Relaxed structures: AlAs0.1875P0.3125Sb0.5/InP0.6875Sb0.3125 on InP(001)

Each layer is strained to the substrate's lattice, and an alloy is one quasirandom cell.

Bulk AlAs0.1875P0.3125Sb0.5, strained in its (001) plane (16 Al, 3 As, 5 P and 8 Sb atoms), relaxed in r2SCAN+rVV10:
32
Lattice="8.3226 0 0 0 8.3226 0 0 0 11.5872" pbc="T T T"
Al 4.024 4.221 0.636
Al 0.166 4.336 0.737
Al 4.182 8.261 0.728
Al 8.284 8.167 0.827
P 2.133 4.232 2.099
Sb 6.22 4.199 2.114
P 6.195 8.242 2.084
As 2.111 8.277 2.1
Al 2.095 2.133 3.334
Al 6.237 1.89 3.436
Al 2.221 6.218 3.498
Al 6.08 6.392 3.603
Sb 0.039 2.033 4.983
Sb 4.129 2.053 4.997
Sb 0.024 6.279 4.983
P 4.114 6.293 4.969
Al 4.16 4.347 6.354
Al 8.312 4.164 6.519
Al 4.044 8.158 6.476
Al 0.138 8.306 6.643
Sb 2.129 4.21 8.036
Sb 6.183 4.229 8.037
As 2.144 8.248 8.049
Sb 6.202 8.266 8.03
Al 2.208 1.954 9.426
Al 6.099 2.088 9.538
Al 2.093 6.345 9.621
Al 6.24 6.247 9.727
Sb 0.029 2.06 10.939
P 0.039 6.284 10.948
As 4.114 2.048 10.973
P 4.13 6.273 10.951

A superlattice of the two layers (24 Al, 4 As, 24 In, 26 P and 18 Sb atoms), relaxed in r2SCAN:
96
Lattice="8.3226 0 0 0 8.3226 0 0 0 36.263" pbc="T T T"
Al 4.019 4.172 0.641
Al 0.154 4.187 0.723
Al 4.182 8.304 0.651
Al 8.295 8.286 0.725
As 2.109 8.295 2.035
P 6.205 8.277 2.012
P 2.12 4.194 2.087
Sb 6.216 4.178 2.109
Al 2.103 2.115 3.333
Al 6.225 1.88 3.432
Al 2.2 6.219 3.444
Al 6.095 6.413 3.542
P 4.115 6.3 4.917
Sb 0.036 2.025 4.975
Sb 4.129 2.046 5.004
Sb 0.019 6.287 4.964
Al 4.16 4.362 6.337
Al 8.305 4.165 6.506
Al 4.044 8.144 6.465
Al 0.14 8.304 6.639
Sb 2.126 4.211 8.03
Sb 6.179 4.232 8.042
As 2.146 8.241 8.05
Sb 6.202 8.261 8.028
Al 2.206 1.95 9.435
Al 6.091 2.079 9.545
Al 2.09 6.344 9.632
Al 6.24 6.253 9.74
Sb 0.024 2.049 10.958
As 4.11 2.037 10.992
P 0.037 6.292 10.973
P 4.128 6.281 10.974
Al 4.027 4.22 12.237
Al 0.159 4.335 12.335
Al 4.176 8.257 12.371
Al 8.286 8.164 12.468
P 2.131 4.239 13.69
Sb 6.218 4.197 13.723
P 6.192 8.227 13.748
As 2.109 8.27 13.774
Al 2.079 2.174 14.961
Al 6.247 1.902 15.073
Al 2.229 6.173 15.161
Al 6.061 6.356 15.27
Sb 0.038 2.12 16.618
Sb 4.126 2.111 16.596
Sb 0.018 6.215 16.624
P 4.109 6.207 16.639
In 4 8.207 18.213
In 0.187 0 18.361
In 4.177 4.267 18.367
In 8.293 4.183 18.504
P 2.112 4.194 19.92
P 2.142 8.296 19.932
Sb 6.211 8.306 19.872
P 6.199 4.206 19.969
In 2.116 2.076 21.382
In 6.207 2.186 21.527
In 2.105 6.256 21.456
In 6.224 6.165 21.604
P 0.044 2.072 22.907
P 4.113 2.076 22.98
P 0.049 6.26 22.98
P 4.117 6.258 23.057
In 0.113 4.146 24.385
In 0.015 0.025 24.483
In 4.031 4.13 24.465
In 4.154 0.046 24.556
P 2.055 0.039 26.045
P 6.277 0.077 26.031
P 2.039 4.113 26.02
Sb 6.265 4.138 26.076
In 2.069 6.212 27.439
In 1.986 2.102 27.599
In 6.23 6.422 27.611
In 6.396 1.957 27.778
P 0.086 2.102 29.332
Sb 4.132 2.082 29.347
Sb 0.048 6.226 29.316
Sb 4.094 6.207 29.333
In 0.152 0.126 30.918
In 0.009 4.043 31.037
In 3.978 8.305 31.093
In 4.179 4.14 31.195
P 2.009 0.025 32.646
Sb 6.278 0.017 32.601
P 2.048 4.127 32.624
P 6.295 4.115 32.631
In 2.042 6.245 34.091
In 2.058 2.067 34.161
In 6.281 6.106 34.222
In 6.26 2.188 34.297
P 4.121 6.226 35.627
P 4.117 2.087 35.695
P 0.043 6.222 35.706
P 0.042 2.088 35.773
